Relaxed surfaces of AlPd5Sb (Pnma)

Miller indices refer to the conventional cell with roughly a = 5.6 Å, b = 4.1 Å, c = 18.9 Å. A slab's termination, or an adsorbate's site, needn't be the most stable one. Unless it was free, the lattice is the bulk crystal's, which may come from another functional.

A (001) slab (4 Al, 20 Pd and 4 Sb atoms), relaxed in r2SCAN with the first 14 atoms held:
28
Lattice="4.1369 0 0 0 5.5323 0 0 0 32.1598" pbc="T T F"
Al 1.034 4.44 11.356
Pd 1.034 1.855 11.629
Pd 3.103 3.677 12.665
Al 3.103 1.092 12.938
Pd 1.034 5.318 13.765
Pd 1.034 2.484 14.344
Sb 3.103 3.771 15.383
Pd 3.103 0.93 15.494
Pd 1.034 4.799 16.665
Pd 1.034 2.033 17.154
Pd 3.103 3.697 18.325
Sb 3.103 1.005 18.437
Pd 1.034 5.251 19.476
Pd 1.034 2.552 20.054
Pd 3.103 3.738 7.308
Pd 3.103 0.84 7.988
Sb 1.034 2.36 8.219
Pd 1.034 4.879 8.927
Pd 3.103 2.994 9.984
Pd 3.103 0.201 10.634
Al 3.103 3.829 20.904
Pd 3.103 0.907 21.166
Pd 1.034 4.623 22.179
Al 1.034 1.696 22.445
Pd 3.103 3.012 23.334
Pd 3.103 0.258 23.888
Pd 1.034 1.815 24.875
Sb 1.034 4.466 24.896

A (001) slab (8 Al, 40 Pd and 8 Sb atoms), relaxed in r2SCAN with the first 32 atoms held:
56
Lattice="4.1369 0 0 0 11.0646 0 0 0 33.3307" pbc="T T F"
Al 1.034 4.44 11.356
Al 1.034 9.973 11.356
Pd 1.034 1.855 11.629
Pd 1.034 7.387 11.629
Pd 3.103 3.677 12.665
Pd 3.103 9.21 12.665
Al 3.103 1.092 12.938
Al 3.103 6.624 12.938
Pd 1.034 5.318 13.765
Pd 1.034 10.851 13.765
Pd 1.034 2.484 14.344
Pd 1.034 8.017 14.344
Sb 3.103 3.771 15.383
Sb 3.103 9.303 15.383
Pd 3.103 0.93 15.494
Pd 3.103 6.463 15.494
Pd 1.034 4.799 16.665
Pd 1.034 10.332 16.665
Pd 1.034 2.033 17.154
Pd 1.034 7.565 17.154
Pd 3.103 3.697 18.325
Pd 3.103 9.229 18.325
Sb 3.103 1.005 18.437
Sb 3.103 6.537 18.437
Pd 1.034 5.251 19.476
Pd 1.034 10.783 19.476
Pd 1.034 2.552 20.054
Pd 1.034 8.084 20.054
Al 3.103 3.858 20.882
Al 3.103 9.391 20.882
Pd 3.103 0.911 21.155
Pd 3.103 6.444 21.155
Pd 3.103 9.176 7.311
Pd 3.103 0.777 7.914
Pd 3.103 6.265 8.018
Sb 1.034 7.791 8.233
Sb 1.034 2.105 8.655
Pd 1.034 4.745 8.923
Pd 1.034 10.337 8.913
Pd 3.103 3.032 9.946
Pd 3.103 8.493 9.982
Pd 3.103 0.19 10.621
Pd 3.103 5.716 10.64
Pd 1.034 4.631 22.226
Pd 1.034 10.151 22.182
Al 1.034 1.667 22.439
Al 1.034 7.221 22.437
Pd 3.103 2.946 23.212
Pd 3.103 8.543 23.308
Pd 3.103 0.249 23.89
Pd 3.103 5.784 23.873
Pd 1.034 1.802 24.887
Pd 1.034 7.371 24.87
Sb 1.034 10.017 24.909
Sb 1.034 4.59 25.023
Pd 3.103 3.338 25.933

A (100) slab (8 Al, 40 Pd and 8 Sb atoms), relaxed in r2SCAN:
56
Lattice="4.1369 0 0 0 19.0507 0 0 0 24.9166" pbc="T T F"
Pd 3.103 10.916 7.296
Pd 3.103 16.747 7.423
Sb 3.103 3.057 7.855
Sb 1.034 12.447 7.943
Pd 3.103 5.991 8.014
Pd 3.103 13.978 8.016
Pd 3.103 0.386 8.06
Al 3.103 8.568 8.186
Al 1.034 18.012 8.486
Pd 1.034 4.347 8.808
Pd 1.034 9.951 8.881
Pd 1.034 15.559 8.897
Pd 1.034 7.274 9.245
Pd 1.034 1.56 9.431
Pd 3.103 11.8 10.001
Pd 3.103 17.364 10.001
Pd 3.103 3.302 10.539
Pd 3.103 14.506 10.649
Al 3.103 0.741 10.729
Sb 3.103 6.364 10.668
Pd 3.103 9.052 10.695
Al 1.034 10.411 11.353
Pd 1.034 4.989 11.515
Sb 1.034 15.798 11.529
Pd 1.034 12.893 11.616
Pd 1.034 18.507 11.591
Pd 1.034 2.182 12.11
Pd 1.034 7.9 12.198
Pd 3.103 11.151 12.719
Pd 3.103 16.869 12.807
Pd 3.103 0.544 13.326
Pd 3.103 6.157 13.301
Sb 3.103 3.252 13.387
Pd 3.103 14.062 13.401
Al 3.103 8.639 13.563
Pd 1.034 9.998 14.221
Sb 1.034 12.687 14.248
Al 1.034 18.309 14.188
Pd 1.034 4.545 14.267
Pd 1.034 15.749 14.377
Pd 1.034 1.686 14.915
Pd 1.034 7.25 14.916
Pd 3.103 17.491 15.486
Pd 3.103 11.777 15.672
Pd 3.103 3.492 16.019
Pd 3.103 9.1 16.036
Pd 3.103 14.703 16.109
Al 3.103 1.039 16.431
Al 1.034 10.483 16.731
Pd 1.034 5.073 16.901
Pd 1.034 13.059 16.902
Pd 1.034 18.665 16.856
Sb 3.103 6.604 16.973
Sb 1.034 15.993 17.061
Pd 1.034 2.303 17.494
Pd 1.034 8.134 17.621

A (101) slab (8 Al, 40 Pd and 8 Sb atoms), relaxed in r2SCAN:
56
Lattice="4.1369 0 0 0 19.8378 0 0 0 26.2904" pbc="T T F"
Pd 3.103 13.427 7.377
Pd 3.103 10.636 7.708
Sb 1.034 14.866 7.915
Pd 1.034 12.189 8.782
Pd 3.103 16.303 8.758
Pd 3.103 19.107 8.883
Pd 3.103 8.231 9.058
Al 1.034 9.687 9.087
Sb 3.103 5.597 9.591
Al 1.034 18.029 9.741
Pd 1.034 0.804 9.841
Pd 3.103 13.783 10.116
Pd 3.103 10.826 10.328
Pd 3.103 2.733 10.449
Pd 1.034 15.643 10.597
Pd 1.034 7.473 10.689
Pd 1.034 4.593 10.869
Al 3.103 0.287 11.236
Pd 3.103 17.531 11.234
Sb 1.034 12.763 11.363
Al 3.103 8.696 11.687
Pd 1.034 2.016 12.246
Pd 3.103 6.168 12.227
Pd 1.034 10.177 12.159
Pd 1.034 19.092 12.464
Pd 3.103 14.963 12.611
Pd 3.103 12.116 12.872
Sb 3.103 3.382 13.072
Sb 1.034 16.455 13.219
Pd 1.034 7.721 13.419
Pd 1.034 4.875 13.679
Pd 3.103 0.745 13.826
Pd 3.103 17.822 14.044
Pd 3.103 9.661 14.132
Pd 1.034 13.67 14.063
Al 1.034 11.142 14.603
Sb 3.103 7.075 14.928
Pd 1.034 2.307 15.056
Al 1.034 19.55 15.055
Pd 3.103 15.245 15.421
Pd 3.103 12.365 15.601
Pd 3.103 4.195 15.693
Pd 1.034 17.105 15.841
Pd 1.034 9.012 15.963
Pd 1.034 6.055 16.174
Pd 3.103 19.034 16.45
Al 3.103 1.808 16.55
Sb 1.034 14.24 16.699
Al 3.103 10.151 17.203
Pd 1.034 11.606 17.232
Pd 1.034 0.731 17.407
Pd 1.034 3.535 17.533
Pd 3.103 7.648 17.509
Sb 3.103 4.971 18.375
Pd 1.034 9.202 18.582
Pd 1.034 6.411 18.914

A (102) slab (12 Al, 60 Pd and 12 Sb atoms), relaxed in r2SCAN:
84
Lattice="4.1369 0 0 0 22.0308 0 0 0 28.4281" pbc="T T F"
Sb 3.103 4.685 7.226
Pd 3.103 14.279 7.684
Pd 1.034 6.657 7.815
Sb 1.034 15.833 7.882
Pd 3.103 20.302 7.85
Pd 3.103 17.485 8.332
Pd 1.034 0.011 8.442
Al 3.103 8.15 8.396
Pd 1.034 9.578 8.371
Pd 3.103 2.075 8.603
Pd 3.103 11.577 8.596
Pd 1.034 3.986 8.703
Al 1.034 19.419 8.877
Pd 1.034 13.409 9.334
Pd 3.103 5.847 9.638
Al 3.103 21.866 9.906
Pd 3.103 15.329 10.228
Pd 1.034 7.636 10.341
Al 1.034 11.105 10.327
Pd 1.034 17.29 10.25
Pd 1.034 1.757 10.505
Pd 3.103 9.612 10.531
Pd 3.103 19.308 10.455
Sb 3.103 3.297 11.018
Pd 3.103 12.464 11.16
Pd 1.034 21.128 11.302
Pd 1.034 4.923 11.356
Sb 1.034 14.657 11.679
Sb 3.103 7.348 11.99
Pd 3.103 0.904 12.335
Pd 3.103 17.104 12.33
Pd 1.034 9.556 12.483
Sb 1.034 18.724 12.572
Pd 1.034 12.391 13.146
Pd 1.034 2.683 13.227
Al 3.103 10.901 13.182
Pd 3.103 20.281 13.153
Pd 3.103 4.761 13.346
Pd 3.103 14.411 13.317
Pd 1.034 6.75 13.476
Al 1.034 0.165 13.669
Pd 1.034 16.194 14.073
Pd 3.103 8.615 14.355
Al 3.103 2.614 14.759
Pd 3.103 18.06 14.952
Pd 1.034 10.399 15.111
Pd 1.034 20.048 15.082
Pd 3.103 0.096 15.201
Al 1.034 13.909 15.246
Pd 1.034 4.529 15.275
Pd 3.103 12.419 15.282
Sb 3.103 6.085 15.856
Pd 3.103 15.254 15.945
Pd 1.034 1.875 16.093
Pd 1.034 7.706 16.099
Sb 1.034 17.461 16.439
Sb 3.103 10.153 16.75
Pd 3.103 3.682 17.126
Pd 3.103 19.887 17.072
Pd 1.034 12.345 17.268
Sb 1.034 21.512 17.41
Pd 3.103 1.022 17.923
Pd 1.034 15.198 17.898
Pd 1.034 5.501 17.973
Al 3.103 13.704 18.102
Pd 3.103 17.174 18.087
Pd 3.103 7.519 18.178
Pd 1.034 9.481 18.201
Al 1.034 2.943 18.522
Pd 1.034 18.962 18.79
Pd 3.103 11.4 19.094
Al 3.103 5.39 19.551
Pd 3.103 20.824 19.725
Pd 1.034 0.703 19.825
Pd 1.034 13.232 19.832
Pd 3.103 2.768 19.986
Al 1.034 16.66 20.032
Pd 1.034 7.325 20.096
Pd 3.103 15.231 20.057
Sb 3.103 8.977 20.546
Pd 1.034 4.508 20.578
Pd 3.103 18.152 20.613
Pd 1.034 10.53 20.744
Sb 1.034 20.125 21.202
